Relaxed structures: RuAl(110) on Sn-ended Zr2SnC(0001) (211 MAX structure)

The metal film is strained to fit the substrate, and the learned potential PET-MAD placed it. DFT then relaxed the substrate's upper half and the film's two nearest planes, with the rest of the film rigid.

The substrate's slab alone (10 C, 10 Sn and 20 Zr atoms), relaxed in r2SCAN+rVV10:
40
Lattice="5.0483 -2.9146 0 1.6828 8.7439 0 0 0 32.0048" pbc="T T F"
Zr 1.681 -0.967 5.5
Zr 5.047 -0.967 5.5
Zr 3.364 1.947 5.5
Zr 1.681 4.862 5.5
Zr 5.047 4.862 5.5
C 5.047 -2.91 6.723
C 3.364 0.004 6.723
C 1.681 2.919 6.723
C 5.047 2.919 6.723
C 3.364 5.834 6.723
Zr 3.364 -1.939 7.977
Zr 1.681 0.976 7.977
Zr 5.047 0.976 7.977
Zr 3.364 3.89 7.977
Zr 1.681 6.805 7.977
Sn 1.683 -0.972 10.399
Sn 5.048 -0.972 10.399
Sn 3.366 1.943 10.399
Sn 1.683 4.858 10.399
Sn 5.048 4.858 10.399
Zr 1.685 0.969 12.805
Zr 5.052 0.969 12.806
Zr 3.37 3.885 12.809
Zr 1.686 6.798 12.809
Zr 5.051 6.797 12.807
C 3.37 -0.001 14.049
C 0.002 -0.001 14.052
C 1.686 2.915 14.053
C 5.053 2.914 14.054
C 3.37 5.827 14.056
Zr 1.685 -0.966 15.294
Zr 5.05 -0.969 15.302
Zr 3.367 1.942 15.295
Zr 1.684 4.861 15.304
Zr 5.053 4.863 15.309
Sn 1.686 0.941 17.884
Sn 5.028 0.965 17.867
Sn 3.381 3.824 17.879
Sn 1.679 6.78 17.882
Sn 5.028 6.778 17.873

The substrate's slab alone (10 C, 10 Sn and 20 Zr atoms), relaxed in r2SCAN+rVV10:
40
Lattice="5.0483 -2.9146 0 1.6828 8.7439 0 0 0 32.0048" pbc="T T F"
Zr 1.681 -0.967 5.5
Zr 5.047 -0.967 5.5
Zr 3.364 1.947 5.5
Zr 1.681 4.862 5.5
Zr 5.047 4.862 5.5
C 5.047 -2.91 6.723
C 3.364 0.004 6.723
C 1.681 2.919 6.723
C 5.047 2.919 6.723
C 3.364 5.834 6.723
Zr 3.364 -1.939 7.977
Zr 1.681 0.976 7.977
Zr 5.047 0.976 7.977
Zr 3.364 3.89 7.977
Zr 1.681 6.805 7.977
Sn 1.683 -0.972 10.399
Sn 5.048 -0.972 10.399
Sn 3.366 1.943 10.399
Sn 1.683 4.858 10.399
Sn 5.048 4.858 10.399
Zr 3.366 -1.943 12.805
Zr 1.683 0.972 12.805
Zr 5.048 0.971 12.805
Zr 3.366 3.886 12.805
Zr 1.683 6.801 12.805
C 0 0 14.052
C 3.365 0 14.052
C 1.683 2.914 14.052
C 5.048 2.914 14.052
C 3.365 5.829 14.052
Zr 1.683 -0.971 15.295
Zr 5.048 -0.971 15.295
Zr 3.366 1.943 15.295
Zr 1.683 4.858 15.295
Zr 5.048 4.858 15.295
Sn 1.683 0.97 17.868
Sn 5.048 0.97 17.868
Sn 3.365 3.885 17.868
Sn 1.683 6.799 17.868
Sn 5.048 6.799 17.868

The strained film alone (16 Al and 16 Ru atoms), relaxed in r2SCAN+rVV10:
32
Lattice="5.0483 -2.9146 0 1.6828 8.7439 0 0 0 32.0048" pbc="T T F"
Ru 4.977 -1.411 20.133
Ru 2.452 0.047 20.133
Al 4.766 1.14 20.14
Al 2.242 2.597 20.14
Ru 4.556 3.69 20.133
Ru 2.032 5.147 20.133
Al 4.346 6.24 20.14
Al 1.821 7.698 20.14
Al 3.714 -0.683 22.25
Al 1.19 0.775 22.25
Al 5.817 2.961 22.25
Al 3.293 4.418 22.25
Ru 3.504 1.868 22.254
Ru 0.98 3.325 22.254
Ru 5.607 5.511 22.254
Ru 3.083 6.968 22.254
Ru 4.976 -1.411 24.355
Ru 2.452 0.046 24.355
Al 4.766 1.139 24.355
Al 2.242 2.596 24.355
Ru 4.555 3.689 24.355
Ru 2.031 5.147 24.355
Al 4.345 6.24 24.355
Al 1.821 7.697 24.355
Al 3.714 -0.683 26.46
Al 1.19 0.775 26.46
Ru 3.504 1.868 26.46
Al 5.817 2.961 26.46
Ru 0.979 3.325 26.46
Al 3.293 4.418 26.46
Ru 5.607 5.511 26.46
Ru 3.083 6.968 26.46
